Relaxed surfaces of K4Tl8La4SeS11 (Pm)

Miller indices refer to the conventional cell with roughly a = 8.6 Å, b = 8.5 Å, c = 12.0 Å, beta = 88.8°. A slab's termination, or an adsorbate's site, needn't be the most stable one. Unless it was free, the lattice is the bulk crystal's, which may come from another functional.

A (001) slab (4 K, 4 La, 11 S, 1 Se and 8 Tl atoms), relaxed in r2SCAN+rVV10 with the first 16 atoms held:
28
Lattice="8.4751 0 0 0 8.587 0 0 0 25.1218" pbc="T T F"
Se 0 7.172 10.747
S 4.238 7.06 10.813
La 2.139 5.096 11.034
La 6.337 5.096 11.034
K 2.171 0.864 11.085
K 6.304 0.864 11.085
S 0 3.16 11.301
S 4.238 3.155 11.322
S 2.12 5.07 13.94
S 6.355 5.07 13.94
K 4.238 7.404 14.149
La 0 3.109 14.2
La 4.238 3.109 14.224
K 0 7.404 14.205
S 2.12 1.156 14.432
S 6.355 1.156 14.432
Tl 0 6.658 7.785
Tl 4.238 6.724 7.915
S 2.136 4.663 8.229
S 6.339 4.663 8.229
Tl 0 2.734 8.326
Tl 4.238 2.732 8.303
Tl 2.123 5.443 16.935
Tl 6.352 5.443 16.935
S 0 3.512 17.01
S 4.238 3.503 17.03
Tl 2.111 1.471 17.331
Tl 6.364 1.471 17.331
